Relaxed point defects in Cu2SiBeTe4 (I-4)

Each is one defect in a periodic cell, named by the atoms that it adds and removes. Nearby atoms may have rearranged, and its site needn't be the most stable one. Unless it was free, the lattice is the bulk crystal's, which may come from another functional.

One Te vacancy (Be6Cu12Si6Te23, charge -2), loosely relaxed in r2SCAN+rVV10:
47
Lattice="2.932 -8.796 -5.7439 2.932 8.796 -5.7439 8.796 -2.932 5.7439" pbc="T T T"
Cu 5.866 -3.01 -8.593
Be 8.822 -0.1 -8.523
Cu 5.646 3.091 -8.351
Te 7.337 -1.422 -7.27
Te 4.406 -4.497 -7.183
Te 4.345 1.334 -7.226
Cu 2.97 -2.945 -5.752
Cu 8.869 -2.892 -5.805
Cu 2.972 2.945 -5.756
Si 5.897 -0.007 -5.709
Cu 8.817 2.934 -5.623
Si 5.613 -6.17 -5.485
Te 7.271 -4.349 -4.468
Te 10.37 -1.503 -4.274
Te 4.493 4.37 -4.273
Te 13.113 -4.428 -4.187
Te 4.477 -1.525 -4.247
Te 7.309 1.498 -4.201
Cu 8.748 -5.812 -3.009
Be 5.961 -3.016 -2.963
Be 11.659 -2.985 -2.872
Cu 3.014 0.041 -2.877
Cu 8.855 -0.031 -2.852
Be 5.855 2.924 -2.84
Te 6.928 -7.119 -1.793
Te 4.581 -4.476 -1.566
Te 10.268 -4.42 -1.492
Te 7.297 -1.54 -1.497
Te 10.35 1.544 -1.504
Te 7.362 4.372 -1.535
Te 10.408 -10.177 -1.447
Te 1.468 -1.4 -1.431
Te 4.44 1.57 -1.445
Cu 11.438 5.618 -0.161
Si 8.726 -8.633 -0.142
Si 3.011 -2.948 -0.082
Si 8.825 -2.932 -0.019
Cu 5.88 0.013 -0.029
Si 8.79 2.902 -0.009
Te 10.26 -7.239 1.534
Te 7.411 -4.402 1.5
Te 4.337 -1.37 1.485
Te 10.26 -1.42 1.469
Te 7.381 1.407 1.497
Be 8.878 -5.782 2.892
Cu 5.936 -2.833 2.869
Be 8.868 0.016 2.89

One Te vacancy (Be6Cu12Si6Te23, charge -1, atomic moments summing to 0.6 μB), relaxed in r2SCAN+rVV10:
47
Lattice="2.932 -8.796 -5.7439 2.932 8.796 -5.7439 8.796 -2.932 5.7439" pbc="T T T"
Cu 5.862 -2.984 -8.609
Be 8.892 -0.147 -8.469
Cu 5.643 3.133 -8.351
Te 7.345 -1.433 -7.253
Te 4.429 -4.501 -7.194
Te 4.355 1.353 -7.243
Cu 3.009 -2.928 -5.801
Cu 8.808 -2.95 -5.768
Cu 2.96 2.932 -5.764
Si 5.895 0 -5.723
Cu 8.817 2.925 -5.722
Si 5.58 -6.191 -5.478
Te 7.221 -4.4 -4.384
Te 4.472 -1.505 -4.259
Te 10.317 -1.519 -4.269
Te 4.465 4.36 -4.262
Te 13.135 -4.398 -4.218
Te 7.301 1.52 -4.24
Cu 8.747 -5.821 -2.955
Be 5.935 -2.97 -2.944
Be 11.681 -2.971 -2.887
Cu 8.823 -0.002 -2.871
Cu 3.022 0.061 -2.883
Be 5.854 2.924 -2.841
Te 7.182 -7.319 -1.604
Te 10.35 -10.164 -1.513
Te 4.518 -4.369 -1.509
Te 10.287 -4.393 -1.502
Te 7.299 -1.52 -1.501
Te 1.49 -1.439 -1.482
Te 10.343 1.536 -1.515
Te 7.335 4.372 -1.522
Te 4.428 1.583 -1.43
Cu 11.45 5.636 -0.229
Si 8.797 -8.729 -0.016
Si 2.958 -2.941 -0.021
Si 8.826 -2.92 -0.027
Cu 5.894 0.037 -0.038
Si 8.801 2.918 -0.02
Te 10.286 -7.209 1.496
Te 7.401 -4.412 1.471
Te 4.343 -1.37 1.451
Te 10.244 -1.413 1.482
Te 7.382 1.441 1.488
Cu 5.891 -2.876 2.837
Be 8.85 -5.799 2.871
Be 8.862 0.058 2.873

One Cu vacancy (Be6Cu11Si6Te24, charge -1), relaxed in r2SCAN+rVV10:
47
Lattice="2.932 -8.796 -5.7439 2.932 8.796 -5.7439 8.796 -2.932 5.7439" pbc="T T T"
Cu 5.868 -2.94 -8.621
Te 4.463 1.448 -7.308
Te 4.373 -4.457 -7.218
Te 7.374 -1.431 -7.225
Si 5.829 -0.007 -5.769
Cu 2.981 2.891 -5.792
Cu 2.971 -8.728 -5.671
Si 5.864 -5.904 -5.722
Cu 8.81 -2.942 -5.742
Te 7.288 -4.363 -4.261
Te 4.449 -1.521 -4.251
Te 10.315 -1.508 -4.256
Te 7.273 1.499 -4.275
Te 4.453 4.364 -4.274
Te 4.41 -7.241 -4.16
Te 13.146 -4.353 -4.25
Be 5.819 -8.77 -2.9
Cu 8.798 -5.865 -2.866
Cu 2.931 -0.01 -2.873
Cu 8.792 0.006 -2.883
Be 5.866 2.929 -2.889
Be 5.841 -2.977 -2.846
Be 11.748 -2.912 -2.833
Te 4.316 -4.385 -1.577
Te 10.301 -10.204 -1.471
Te 7.269 -7.368 -1.487
Te 10.318 -4.365 -1.468
Te 1.397 -1.48 -1.461
Te 7.291 -1.53 -1.496
Te 4.45 1.506 -1.494
Te 10.309 1.516 -1.494
Te 7.305 4.35 -1.501
Cu 5.803 -5.814 -0.051
Si 8.795 -8.754 0.019
Cu 11.701 -5.919 0.05
Si 2.952 -2.93 -0.038
Si 8.797 -2.942 -0.005
Cu 5.875 -0.013 0.004
Si 8.807 2.931 -0.004
Te 7.357 -4.433 1.473
Te 4.327 -1.408 1.487
Te 10.228 -1.428 1.47
Te 7.386 1.426 1.491
Te 10.236 -7.38 1.565
Be 8.814 -5.866 2.835
Cu 5.865 -2.9 2.857
Be 8.81 -0.007 2.875

One Be vacancy (Be5Cu12Si6Te24, charge -2), loosely relaxed in r2SCAN+rVV10:
47
Lattice="2.932 -8.796 -5.7439 2.932 8.796 -5.7439 8.796 -2.932 5.7439" pbc="T T T"
Cu 5.893 -2.996 -8.676
Be 8.781 -0.031 -8.621
Cu 5.833 2.946 -8.565
Te 4.36 -4.46 -7.227
Te 7.394 -1.493 -7.247
Te 4.368 1.392 -7.176
Si 5.857 -5.949 -5.765
Cu 8.873 -2.999 -5.759
Cu 2.941 -2.943 -5.74
Cu 14.653 -2.93 -5.739
Si 5.965 -0.021 -5.735
Si 11.716 -0.002 -5.75
Cu 8.732 2.878 -5.71
Cu 2.991 2.994 -5.679
Si 5.778 5.879 -5.74
Te 7.252 -4.377 -4.277
Te 4.454 -1.492 -4.268
Te 4.403 -7.365 -4.211
Te 13.172 -4.371 -4.228
Te 10.321 -1.514 -4.247
Te 7.196 1.5 -4.206
Te 4.572 4.345 -4.213
Cu 8.788 -5.86 -2.884
Be 5.85 -2.941 -2.884
Be 11.76 -2.934 -2.862
Cu 8.799 0.031 -2.907
Be 11.699 2.95 -2.873
Cu 2.98 0.044 -2.84
Cu 8.749 5.869 -2.83
Te 10.297 -10.204 -1.496
Te 7.27 -7.375 -1.486
Te 4.416 -4.321 -1.468
Te 10.298 -4.348 -1.485
Te 1.413 -1.467 -1.53
Te 7.281 -1.496 -1.499
Te 10.325 1.512 -1.466
Te 4.454 1.628 -1.541
Te 7.287 4.252 -1.535
Si 8.776 -2.92 -0.004
Cu 5.803 0.059 -0.048
Si 8.801 2.994 -0.029
Te 10.198 -7.287 1.496
Te 7.337 -4.423 1.48
Te 4.341 -1.411 1.454
Te 10.22 -1.423 1.483
Te 7.383 1.446 1.462
Be 8.792 0.017 2.853

One Be vacancy (Be5Cu12Si6Te24, charge -1, atomic moments summing to 0.7 μB), relaxed in r2SCAN+rVV10:
47
Lattice="2.932 -8.796 -5.7439 2.932 8.796 -5.7439 8.796 -2.932 5.7439" pbc="T T T"
Cu 5.896 -3 -8.657
Be 8.783 -0.024 -8.613
Cu 5.84 2.944 -8.576
Te 4.365 -4.461 -7.221
Te 7.396 -1.482 -7.245
Te 4.366 1.398 -7.194
Si 5.863 -5.95 -5.754
Cu 8.864 -3.002 -5.766
Cu 2.942 -2.938 -5.74
Si 5.948 -0.013 -5.732
Si 11.717 0.002 -5.742
Cu 8.746 2.882 -5.722
Cu 2.958 2.969 -5.711
Si 5.802 5.871 -5.741
Te 7.258 -4.376 -4.276
Te 4.449 -1.486 -4.266
Te 10.312 -1.52 -4.255
Te 4.407 -7.37 -4.215
Te 13.187 -4.365 -4.227
Te 7.214 1.527 -4.213
Te 4.532 4.324 -4.248
Cu 8.786 -5.864 -2.887
Be 5.855 -2.935 -2.882
Be 11.752 -2.941 -2.85
Cu 8.801 0.03 -2.896
Be 11.708 2.952 -2.866
Cu 2.978 0.047 -2.825
Cu 8.746 5.865 -2.829
Te 10.289 -10.207 -1.494
Te 7.279 -7.374 -1.489
Te 10.296 -4.358 -1.489
Te 4.429 -4.331 -1.479
Te 1.415 -1.469 -1.52
Te 7.28 -1.491 -1.499
Te 10.311 1.526 -1.473
Te 4.462 1.636 -1.547
Te 7.287 4.25 -1.536
Cu 5.8 0.057 -0.051
Cu 11.72 -11.72 -0.001
Si 8.78 -2.925 -0.002
Si 8.794 2.997 -0.007
Te 10.205 -7.284 1.496
Te 7.339 -4.419 1.482
Te 4.347 -1.411 1.46
Te 10.217 -1.426 1.49
Te 7.379 1.439 1.464
Be 8.788 0.015 2.872

One Si vacancy (Be6Cu12Si5Te24, charge -4), loosely relaxed in r2SCAN+rVV10:
47
Lattice="2.932 -8.796 -5.7439 2.932 8.796 -5.7439 8.796 -2.932 5.7439" pbc="T T T"
Cu 5.85 -0.012 -11.437
Cu 5.975 -2.882 -8.618
Be 8.79 -0.146 -8.599
Cu 5.754 2.887 -8.578
Te 4.393 -4.411 -7.246
Te 7.338 -1.315 -7.203
Te 4.378 1.316 -7.173
Si 5.868 -5.893 -5.761
Cu 8.729 -2.875 -5.802
Cu 2.985 2.875 -5.786
Si 5.882 5.822 -5.761
Cu 2.997 -2.882 -5.675
Si 11.688 0.012 -5.728
Cu 8.755 2.849 -5.647
Te 7.252 -4.35 -4.269
Te 4.557 -1.452 -4.309
Te 10.233 -1.467 -4.273
Te 7.155 1.43 -4.319
Te 4.474 4.341 -4.269
Te 4.457 -7.367 -4.217
Te 13.111 -4.342 -4.191
Cu 8.792 -5.835 -2.877
Be 5.716 -2.933 -2.913
Cu 2.968 -0.087 -2.912
Cu 8.748 0.117 -2.898
Be 5.995 2.912 -2.934
Be 11.739 2.914 -2.865
Be 11.711 -2.761 -2.84
Te 10.312 -10.201 -1.477
Te 7.285 -7.386 -1.513
Te 4.433 -4.428 -1.469
Te 10.321 -4.332 -1.486
Te 1.419 -1.512 -1.46
Te 7.304 -1.538 -1.541
Te 4.446 1.518 -1.542
Te 10.323 1.506 -1.455
Te 7.274 4.386 -1.455
Cu 5.905 0.012 -0.057
Si 8.79 -2.933 -0.008
Si 8.829 2.981 -0.029
Te 4.403 -1.433 1.424
Te 10.222 -7.275 1.454
Te 7.379 -4.466 1.489
Te 10.219 -1.434 1.5
Te 7.396 1.453 1.468
Cu 5.876 -2.94 2.873
Be 8.825 0.016 2.87

One Si vacancy (Be6Cu12Si5Te24, charge -3, atomic moments summing to 0.7 μB), loosely relaxed in r2SCAN+rVV10:
47
Lattice="2.932 -8.796 -5.7439 2.932 8.796 -5.7439 8.796 -2.932 5.7439" pbc="T T T"
Cu 5.853 -0.013 -11.446
Cu 5.957 -2.906 -8.615
Be 8.772 -0.099 -8.607
Cu 5.771 2.916 -8.604
Te 4.381 -4.421 -7.236
Te 7.316 -1.329 -7.228
Te 4.419 1.334 -7.207
Si 5.884 -5.888 -5.771
Cu 8.732 -2.86 -5.787
Cu 3.004 2.871 -5.772
Si 5.875 5.832 -5.759
Cu 2.996 -2.884 -5.67
Si 11.696 0.012 -5.734
Cu 8.752 2.855 -5.651
Te 7.255 -4.34 -4.268
Te 10.248 -1.461 -4.253
Te 4.561 -1.439 -4.331
Te 7.157 1.44 -4.324
Te 4.48 4.337 -4.256
Te 4.451 -7.35 -4.241
Te 13.123 -4.361 -4.207
Cu 8.79 -5.835 -2.881
Be 5.707 -2.925 -2.915
Cu 2.974 -0.09 -2.915
Cu 8.73 0.103 -2.893
Be 6 2.912 -2.911
Be 11.733 2.917 -2.857
Be 11.729 -2.813 -2.835
Te 10.313 -10.205 -1.477
Te 7.281 -7.377 -1.506
Te 4.436 -4.413 -1.465
Te 10.32 -4.342 -1.481
Te 1.421 -1.51 -1.465
Te 7.289 -1.543 -1.533
Te 4.455 1.51 -1.54
Te 10.32 1.487 -1.462
Te 7.28 4.399 -1.453
Si 8.789 -2.933 -0.005
Cu 5.891 -0.002 -0.038
Si 8.817 2.962 -0.017
Te 4.381 -1.434 1.448
Te 10.214 -7.264 1.454
Te 7.375 -4.464 1.486
Te 10.228 -1.44 1.498
Te 7.388 1.443 1.474
Cu 5.879 -2.936 2.869
Be 8.825 0.011 2.872

One interstitial Te atom (Be6Cu12Si6Te25, charge -2), loosely relaxed in r2SCAN+rVV10:
49
Lattice="2.932 -8.796 -5.7439 2.932 8.796 -5.7439 8.796 -2.932 5.7439" pbc="T T T"
Cu 5.929 -0.165 -11.228
Be 8.771 -0.136 -8.535
Cu 5.817 2.866 -8.523
Cu 5.967 -3.053 -8.372
Te 4.266 1.378 -7.174
Te 4.363 -4.552 -7.128
Te 7.411 -1.519 -6.988
Cu 2.929 -2.979 -5.727
Si 11.695 -0.08 -5.683
Si 5.79 -0.028 -5.72
Si 5.71 5.86 -5.721
Si 5.825 -5.962 -5.618
Cu 8.979 -3.24 -5.591
Cu 8.635 2.882 -5.632
Te 4.15 4.328 -4.398
Te 10.301 -1.578 -4.182
Te 4.385 -1.544 -4.207
Te 7.107 1.501 -4.153
Te 4.441 -7.437 -4.074
Te 7.19 -4.452 -4.089
Te 13.255 -4.493 -3.954
Be 5.626 3.065 -2.991
Cu 8.714 -0.026 -2.908
Be 11.762 2.76 -2.93
Be 5.766 -2.973 -2.798
Be 11.742 -3.007 -2.847
Cu 2.879 -0.055 -2.814
Cu 8.679 -6.028 -2.655
Te 6.844 4.991 -2.244
Cu 9.354 5.251 -2.209
Te 10.314 1.42 -1.561
Te 10.277 -4.43 -1.477
Te 1.323 -1.565 -1.503
Te 7.273 -1.57 -1.47
Te 4.365 1.511 -1.487
Te 4.345 -4.372 -1.402
Te 7.129 -7.484 -1.303
Te 10.395 -10.33 -1.217
Si 9.529 3.692 -0.583
Si 8.76 -3.021 0.005
Cu 11.538 -0.133 -0.041
Cu 5.879 -0.008 -0.037
Te 7.175 3.142 -0.042
Te 4.233 -1.36 1.325
Te 10.264 -7.39 1.476
Te 7.391 -4.558 1.473
Te 10.154 -1.529 1.529
Te 7.201 1.02 1.92
Be 8.822 -0.195 3.064

One interstitial Te atom (Be6Cu12Si6Te25, charge -1, atomic moments summing to 0.7 μB), loosely relaxed in r2SCAN+rVV10:
49
Lattice="2.932 -8.796 -5.7439 2.932 8.796 -5.7439 8.796 -2.932 5.7439" pbc="T T T"
Cu 5.904 -0.163 -11.325
Be 8.736 -0.106 -8.538
Cu 5.827 2.851 -8.547
Cu 6.002 -3.101 -8.386
Te 4.285 1.366 -7.188
Te 4.372 -4.544 -7.137
Te 7.363 -1.475 -7.026
Cu 8.856 -3.095 -5.661
Cu 2.936 -2.975 -5.724
Si 11.676 -0.056 -5.684
Si 5.776 -0.029 -5.696
Si 5.696 5.826 -5.736
Si 5.831 -5.952 -5.628
Cu 8.638 2.885 -5.647
Te 4.167 4.286 -4.407
Te 10.302 -1.581 -4.186
Te 4.376 -1.537 -4.196
Te 7.14 1.475 -4.162
Te 4.429 -7.443 -4.133
Te 7.161 -4.419 -4.106
Te 13.337 -4.468 -3.93
Be 5.636 3.007 -3.013
Be 11.754 -3.022 -2.855
Cu 8.714 -0.058 -2.879
Be 11.758 2.757 -2.936
Be 5.754 -2.961 -2.782
Cu 2.9 -0.02 -2.801
Cu 8.679 -5.997 -2.698
Te 6.898 4.866 -2.198
Cu 9.399 5.222 -2.19
Te 10.281 -4.43 -1.478
Te 1.345 -1.572 -1.525
Te 10.286 1.443 -1.548
Te 4.413 1.511 -1.454
Te 4.338 -4.386 -1.412
Te 7.252 -1.564 -1.44
Te 10.354 -10.284 -1.274
Te 7.129 -7.462 -1.332
Si 9.588 3.706 -0.525
Cu 11.535 -0.142 -0.073
Si 8.766 -3.023 0.009
Cu 5.791 -0.084 0.021
Te 7.234 3.298 0.2
Te 4.192 -1.462 1.428
Te 10.265 -7.39 1.473
Te 7.398 -4.57 1.463
Te 10.166 -1.524 1.522
Te 7.163 0.984 1.886
Be 8.847 -0.169 3.032

One interstitial Be atom (Be7Cu12Si6Te24, charge +1, atomic moments summing to 0.5 μB), loosely relaxed in r2SCAN+rVV10:
49
Lattice="2.932 -8.796 -5.7439 2.932 8.796 -5.7439 8.796 -2.932 5.7439" pbc="T T T"
Cu 5.852 -2.902 -8.64
Be 8.729 0.06 -8.561
Te 4.369 1.427 -7.255
Te 4.367 -4.44 -7.248
Te 7.352 -1.421 -7.221
Cu 2.971 2.943 -5.763
Si 5.852 5.804 -5.811
Si 5.866 -5.845 -5.746
Cu 2.947 -2.945 -5.743
Cu 8.793 -2.917 -5.738
Si 5.849 0.005 -5.746
Si 11.674 -0.011 -5.699
Cu 8.783 2.912 -5.732
Te 4.421 -7.349 -4.281
Te 13.142 -4.323 -4.274
Te 4.454 -1.511 -4.255
Te 4.442 4.376 -4.254
Te 7.294 -4.348 -4.249
Te 10.255 -1.505 -4.205
Te 7.268 1.505 -4.247
Cu 2.925 -5.842 -2.893
Be 5.872 -2.928 -2.879
Be 11.705 -2.935 -2.86
Cu 2.999 0.006 -2.85
Be 5.863 2.936 -2.883
Be 11.739 2.919 -2.871
Cu 8.776 -5.821 -2.821
Cu 8.775 0.033 -2.841
Te 10.289 -10.195 -1.516
Te 7.284 -7.372 -1.476
Te 4.466 -4.374 -1.512
Te 1.453 -1.516 -1.522
Te 10.314 1.521 -1.488
Te 7.273 4.371 -1.494
Te 10.306 -4.337 -1.45
Te 7.294 -1.493 -1.449
Te 4.475 1.521 -1.447
Cu 0.028 -0.023 -0.036
Si 8.825 2.97 -0.042
Si 8.798 -2.88 0.067
Cu 5.882 0.019 0.105
Te 10.2 -7.287 1.474
Te 7.374 -4.464 1.484
Te 4.25 -1.41 1.5
Te 10.31 -1.416 1.495
Te 7.403 1.502 1.528
Be 6.892 -1.337 1.602
Cu 5.837 -2.941 2.821
Be 8.836 -0.028 2.801

One interstitial Si atom (Be6Cu12Si7Te24, charge +2), relaxed in r2SCAN+rVV10:
49
Lattice="2.932 -8.796 -5.7439 2.932 8.796 -5.7439 8.796 -2.932 5.7439" pbc="T T T"
Cu 5.814 -2.955 -8.651
Be 8.764 -0.035 -8.649
Cu 5.848 2.924 -8.623
Te 7.345 -1.457 -7.252
Te 4.354 1.414 -7.232
Te 4.283 -4.453 -7.123
Cu 8.815 -2.965 -5.786
Si 5.85 -0.024 -5.753
Si 11.703 -0.02 -5.785
Si 5.892 -5.897 -5.714
Cu 2.927 2.901 -5.716
Te 4.428 -7.371 -4.254
Te 7.266 -4.328 -4.282
Te 13.128 -4.271 -4.28
Te 4.421 -1.505 -4.269
Te 10.308 -1.535 -4.295
Te 7.286 1.49 -4.284
Te 4.562 4.339 -4.261
Cu 8.689 -5.851 -2.863
Be 5.838 -2.932 -2.899
Cu 2.944 -0.025 -2.86
Cu 8.795 -0.042 -2.94
Be 11.681 -2.909 -2.846
Be 5.924 2.849 -2.807
Te 10.318 1.479 -1.61
Te 10.277 -10.24 -1.515
Te 7.237 -7.414 -1.506
Te 4.429 -4.363 -1.526
Te 10.256 -4.368 -1.528
Te 1.382 -1.509 -1.526
Te 7.257 -1.493 -1.527
Te 4.423 1.49 -1.489
Te 7.33 4.324 -1.494
Si 8.717 -2.97 -0.091
Si 2.952 -2.887 -0.096
Cu 5.845 -5.868 -0.031
Cu 11.643 -5.806 0.036
Cu 0.013 0.03 -0.024
Cu 5.833 -0.04 -0.001
Si 8.814 2.858 0.027
Si 10.487 1.414 1.435
Te 10.206 -7.334 1.453
Te 7.351 -4.443 1.452
Te 4.323 -1.452 1.477
Te 10.157 -1.53 1.493
Te 7.247 1.442 1.499
Be 8.822 -5.858 2.773
Cu 5.853 -2.942 2.836
Be 8.729 0.009 2.858

One interstitial Si atom (Be6Cu12Si7Te24, charge +1, atomic moments summing to 0.6 μB), relaxed in r2SCAN+rVV10:
49
Lattice="2.932 -8.796 -5.7439 2.932 8.796 -5.7439 8.796 -2.932 5.7439" pbc="T T T"
Cu 5.799 -2.923 -8.692
Be 8.782 -0.036 -8.641
Cu 5.858 2.923 -8.622
Te 7.35 -1.461 -7.255
Te 4.358 1.443 -7.205
Te 4.282 -4.443 -7.143
Cu 8.821 -2.974 -5.8
Si 5.845 -0.03 -5.757
Si 5.877 -5.874 -5.722
Cu 8.745 2.903 -5.743
Te 4.449 -7.367 -4.253
Te 7.272 -4.327 -4.283
Te 4.403 -1.495 -4.265
Te 10.307 -1.535 -4.31
Te 7.26 1.468 -4.26
Te 13.147 -4.172 -4.249
Te 4.591 4.355 -4.242
Cu 8.692 -5.858 -2.862
Be 5.831 -2.935 -2.91
Cu 8.771 -0.079 -2.943
Cu 2.9 0.003 -2.886
Cu 8.775 5.824 -2.854
Be 11.697 -2.867 -2.837
Be 5.934 2.868 -2.788
Te 10.323 1.455 -1.666
Te 10.294 -10.234 -1.522
Te 7.23 -7.403 -1.484
Te 4.441 -4.364 -1.515
Te 10.268 -4.368 -1.55
Te 1.4 -1.523 -1.512
Te 7.255 -1.53 -1.52
Te 4.396 1.503 -1.507
Te 7.359 4.271 -1.435
Si 8.705 -3.03 -0.069
Si 2.976 -2.892 -0.061
Si 8.783 -8.815 -0.042
Cu 11.651 -5.798 0.015
Cu 5.796 -0.053 -0.047
Cu 11.714 0.033 0.003
Cu 0.038 0.051 -0.039
Si 8.892 2.811 0.125
Te 10.228 -7.328 1.442
Te 10.127 -1.527 1.43
Si 10.457 1.459 1.378
Te 7.326 -4.485 1.482
Te 4.357 -1.452 1.495
Te 7.189 1.408 1.481
Be 8.833 -5.883 2.784
Be 8.714 0.019 2.81

Te in place of one Cu atom (Be6Cu11Si6Te25, charge +3), loosely relaxed in r2SCAN+rVV10:
48
Lattice="2.932 -8.796 -5.7439 2.932 8.796 -5.7439 8.796 -2.932 5.7439" pbc="T T T"
Cu 5.926 -2.977 -8.57
Be 8.837 -0.045 -8.565
Cu 5.822 2.969 -8.552
Te 4.344 -4.442 -7.212
Te 7.379 -1.415 -7.234
Te 4.349 1.414 -7.225
Si 5.96 -5.796 -5.819
Cu 8.802 -2.924 -5.753
Si 5.875 0.005 -5.755
Cu 2.94 -2.903 -5.744
Si 11.617 0.065 -5.695
Cu 2.927 2.905 -5.727
Cu 8.789 2.925 -5.692
Si 5.928 5.764 -5.689
Te 4.469 -1.503 -4.277
Te 7.282 1.494 -4.257
Te 4.431 4.327 -4.254
Te 7.303 -4.332 -4.242
Te 10.277 -1.517 -4.242
Te 4.603 -7.164 -4.089
Te 12.918 -4.606 -4.028
Cu 8.793 -5.827 -2.875
Be 5.878 -2.905 -2.868
Cu 8.793 0.009 -2.876
Cu 2.998 0.061 -2.938
Be 5.867 2.914 -2.899
Be 11.712 2.874 -2.932
Cu 8.726 5.819 -2.923
Be 11.651 -2.889 -2.799
Te 10.031 -9.977 -1.704
Te 1.716 -1.727 -1.695
Te 7.267 -7.311 -1.501
Te 4.487 -4.37 -1.487
Te 7.29 -1.491 -1.483
Te 4.479 1.5 -1.491
Te 10.339 1.483 -1.504
Te 7.251 4.355 -1.505
Te 10.264 -4.348 -1.445
Si 8.741 2.861 -0.113
Si 8.768 -2.912 0.013
Cu 5.868 -0.017 0.003
Te 11.683 5.831 -0.007
Te 10.232 -7.31 1.447
Te 7.384 -4.431 1.507
Te 4.333 -1.419 1.464
Te 10.2 -1.423 1.502
Te 7.344 1.456 1.476
Be 8.835 0.069 2.802

Te in place of one Cu atom (Be6Cu11Si6Te25, charge +1), loosely relaxed in r2SCAN+rVV10:
48
Lattice="2.932 -8.796 -5.7439 2.932 8.796 -5.7439 8.796 -2.932 5.7439" pbc="T T T"
Cu 5.943 -3.025 -8.599
Be 8.884 -0.064 -8.561
Cu 5.845 2.998 -8.503
Te 7.387 -1.443 -7.253
Te 4.366 -4.478 -7.21
Te 4.369 1.374 -7.244
Si 5.988 -5.825 -5.787
Cu 8.83 -2.923 -5.753
Cu 2.949 2.896 -5.765
Cu 2.957 -2.939 -5.737
Si 5.878 -0.034 -5.749
Cu 8.778 2.944 -5.685
Te 14.14 -2.345 -5.394
Te 7.349 -4.322 -4.254
Te 4.458 -1.516 -4.251
Te 10.331 -1.518 -4.271
Te 7.291 1.468 -4.259
Te 4.472 4.32 -4.306
Te 12.961 -4.618 -4.084
Te 4.724 -7.134 -4.012
Cu 8.682 5.751 -3.034
Cu 8.778 -5.889 -2.855
Be 5.885 -2.935 -2.878
Cu 2.937 -0.029 -2.868
Cu 8.815 -0.025 -2.896
Be 5.869 2.898 -2.921
Be 11.654 -2.951 -2.815
Te 9.978 -9.964 -1.888
Te 1.482 -1.589 -1.505
Te 7.312 -1.515 -1.495
Te 4.467 1.485 -1.522
Te 10.34 1.471 -1.533
Te 7.263 4.344 -1.526
Te 7.243 -7.323 -1.426
Te 4.511 -4.352 -1.449
Te 10.266 -4.379 -1.445
Si 2.934 -2.969 -0.074
Si 8.764 2.857 -0.126
Si 8.793 -8.748 0.013
Si 8.778 -2.941 0.012
Cu 5.877 -0.02 -0.018
Te 4.305 -1.436 1.409
Te 10.261 -7.295 1.5
Te 7.411 -4.47 1.508
Te 10.243 -1.455 1.474
Te 7.366 1.439 1.454
Be 8.879 0.048 2.754
Be 8.849 -5.883 2.864

Te in place of one Be atom (Be5Cu12Si6Te25, charge +2), loosely relaxed in r2SCAN+rVV10:
48
Lattice="2.932 -8.796 -5.7439 2.932 8.796 -5.7439 8.796 -2.932 5.7439" pbc="T T T"
Cu 5.869 0.012 -11.453
Cu 5.844 -2.911 -8.57
Be 8.786 0 -8.617
Cu 5.795 2.959 -8.559
Te 7.42 -1.483 -7.26
Te 4.379 -4.45 -7.214
Te 4.345 1.395 -7.22
Si 5.85 -0.088 -5.828
Cu 2.955 -2.935 -5.729
Si 5.775 -5.867 -5.638
Cu 8.762 -2.891 -5.64
Te 7.577 1.301 -4.562
Te 4.143 4.589 -4.583
Te 4.368 -7.361 -4.155
Te 7.269 -4.371 -4.23
Te 13.173 -4.333 -4.208
Te 4.454 -1.492 -4.246
Te 10.36 -1.508 -4.22
Cu 8.819 -5.837 -2.883
Be 5.858 -2.929 -2.88
Cu 8.787 -0.079 -2.87
Cu 2.879 0.004 -2.946
Te 5.855 2.893 -2.894
Be 11.725 -2.959 -2.84
Te 10.23 1.538 -1.579
Te 10.356 -10.186 -1.466
Te 7.344 -7.399 -1.542
Te 10.311 -4.365 -1.47
Te 4.422 -4.333 -1.51
Te 1.364 -1.461 -1.545
Te 7.275 -1.526 -1.484
Te 4.192 1.204 -1.168
Te 7.522 4.603 -1.233
Cu 5.972 -5.794 -0.13
Si 2.93 -2.851 -0.105
Cu 11.602 -0.037 -0.133
Si 8.818 -8.79 0.002
Si 8.815 -2.922 -0.018
Cu 5.932 -0.112 0.125
Si 8.878 2.903 0.082
Te 10.219 -7.279 1.488
Te 7.385 -4.418 1.46
Te 4.313 -1.489 1.545
Te 10.198 -1.389 1.469
Te 7.386 1.439 1.514
Be 8.782 -5.859 2.823
Cu 5.966 -2.883 2.861
Be 8.811 0.023 2.879

Te in place of one Be atom (Be5Cu12Si6Te25, charge +1, atomic moments summing to 0.7 μB), loosely relaxed in r2SCAN+rVV10:
48
Lattice="2.932 -8.796 -5.7439 2.932 8.796 -5.7439 8.796 -2.932 5.7439" pbc="T T T"
Cu 5.83 2.978 -8.556
Cu 5.748 -2.784 -8.541
Te 7.472 -1.503 -7.259
Te 4.432 -4.471 -7.211
Te 4.408 1.392 -7.213
Cu 2.952 -8.761 -5.759
Cu 8.912 -3.023 -5.766
Si 5.965 -0.089 -5.829
Cu 2.958 2.93 -5.792
Cu 3.003 -2.935 -5.721
Si 5.834 -5.854 -5.596
Te 4.149 4.867 -4.612
Te 7.444 1.423 -4.392
Te 13.128 -4.252 -4.254
Te 4.513 -1.489 -4.254
Te 10.302 -1.501 -4.261
Te 4.379 -7.36 -4.157
Te 7.327 -4.33 -4.23
Te 4.899 2.333 -3.453
Cu 2.999 0.126 -2.96
Be 5.887 -8.79 -2.866
Be 5.914 -2.914 -2.863
Cu 8.819 -0.015 -2.878
Cu 8.814 -5.837 -2.849
Be 11.706 -2.898 -2.848
Cu 8.768 5.76 -2.728
Te 1.416 -1.396 -1.616
Te 10.286 -10.207 -1.48
Te 7.311 -7.355 -1.48
Te 10.346 -4.364 -1.46
Te 4.454 -4.304 -1.5
Te 7.345 -1.515 -1.473
Te 10.293 1.53 -1.547
Te 7.248 4.165 -1.501
Te 4.29 1.147 -0.951
Si 3.007 -2.731 -0.136
Si 8.812 -8.779 0.018
Cu 5.918 -5.792 -0.041
Si 8.828 -2.956 0.003
Si 8.832 2.982 -0.006
Cu 6.114 -0.154 0.249
Te 10.239 -7.269 1.488
Te 7.388 -4.4 1.512
Te 10.167 -1.358 1.453
Te 4.404 -1.483 1.596
Te 7.476 1.492 1.575
Be 8.802 -5.858 2.843
Be 8.805 0.013 2.927
